Relaxed structures: ZrPd2In

Films of ZrPd2In with (110) faces were cut to different thicknesses. Each has the bulk's composition, and bare surfaces. The in-plane lattice was held at the bulk's, and all atoms relaxed.

ZrPd2In (Fm-3m), relaxed in r2SCAN:
{"group": "Fm-3m", "cell": {"a": 6.581}, "sites": [["In", "4b", 0, 0, 0.5], ["Pd", "8c", 0.25, 0.25, 0.25], ["Zr", "4a", 0, 0, 0]]}

The (110) surface of ZrPd2In (Fm-3m), 4.6 Å film, relaxed in r2SCAN:
8
Lattice="4.6532 0 0 0 6.5806 0 0 0 15.3097" pbc="T T F"
In 2.327 0 6.353
Pd 0 1.682 6.505
Pd 0 4.899 6.505
Zr 2.327 3.29 6.791
Zr 0 0 8.519
Pd 2.327 1.608 8.804
Pd 2.327 4.972 8.804
In 0 3.29 8.957

The (110) surface of ZrPd2In (Fm-3m), 4.6 Å film, relaxed in PBEsol:
8
Lattice="4.6193 0 0 0 6.5327 0 0 0 15.3097" pbc="T T F"
In 2.31 0 6.361
Pd 0 1.672 6.527
Pd 0 4.861 6.527
Zr 2.31 3.266 6.776
Zr 0 0 8.534
Pd 2.31 1.595 8.783
Pd 2.31 4.938 8.783
In 0 3.266 8.949

The (110) surface of ZrPd2In (Fm-3m), 6.9 Å film, relaxed in r2SCAN:
12
Lattice="4.6532 0 0 0 6.5806 0 0 0 17.6193" pbc="T T F"
In 2.327 0 6.46
Zr 2.327 3.29 6.512
Pd 0 1.631 6.616
Pd 0 4.95 6.616
Zr 0 0 8.81
Pd 2.327 1.751 8.81
In 0 3.29 8.81
Pd 2.327 4.83 8.81
Pd 0 1.631 11.004
Pd 0 4.95 11.004
Zr 2.327 3.29 11.107
In 2.327 0 11.159

The (110) surface of ZrPd2In (Fm-3m), 6.9 Å film, relaxed in PBEsol:
12
Lattice="4.6193 0 0 0 6.5327 0 0 0 17.6193" pbc="T T F"
In 2.31 0 6.476
Zr 2.31 3.266 6.525
Pd 0 1.619 6.627
Pd 0 4.913 6.627
Zr 0 0 8.81
Pd 2.31 1.737 8.81
In 0 3.266 8.81
Pd 2.31 4.796 8.81
Pd 0 1.619 10.993
Pd 0 4.913 10.993
In 2.31 0 11.143
Zr 2.31 3.266 11.095

The (110) surface of ZrPd2In (Fm-3m), 9.2 Å film, relaxed in r2SCAN:
16
Lattice="4.6532 0 0 0 6.5806 0 0 0 19.929" pbc="T T F"
In 2.327 0 6.424
Zr 2.327 3.29 6.505
Pd 0 1.672 6.624
Pd 0 4.908 6.624
Pd 2.327 1.724 8.748
Pd 2.327 4.856 8.748
Zr 0 0 8.76
In 0 3.29 8.892
In 2.327 0 11.037
Pd 0 1.566 11.181
Zr 2.327 3.29 11.169
Pd 0 5.015 11.181
Pd 2.327 1.618 13.305
Pd 2.327 4.963 13.305
Zr 0 0 13.424
In 0 3.29 13.505

The (110) surface of ZrPd2In (Fm-3m), 9.2 Å film, relaxed in PBEsol:
16
Lattice="4.6193 0 0 0 6.5327 0 0 0 19.929" pbc="T T F"
In 2.31 0 6.444
Zr 2.31 3.266 6.511
Pd 0 1.663 6.651
Pd 0 4.87 6.651
Pd 2.31 1.714 8.744
Pd 2.31 4.819 8.744
Zr 0 0 8.773
In 0 3.266 8.912
In 2.31 0 11.017
Pd 0 1.552 11.185
Zr 2.31 3.266 11.156
Pd 0 4.98 11.185
Pd 2.31 1.603 13.278
Pd 2.31 4.929 13.278
Zr 0 0 13.418
In 0 3.266 13.485
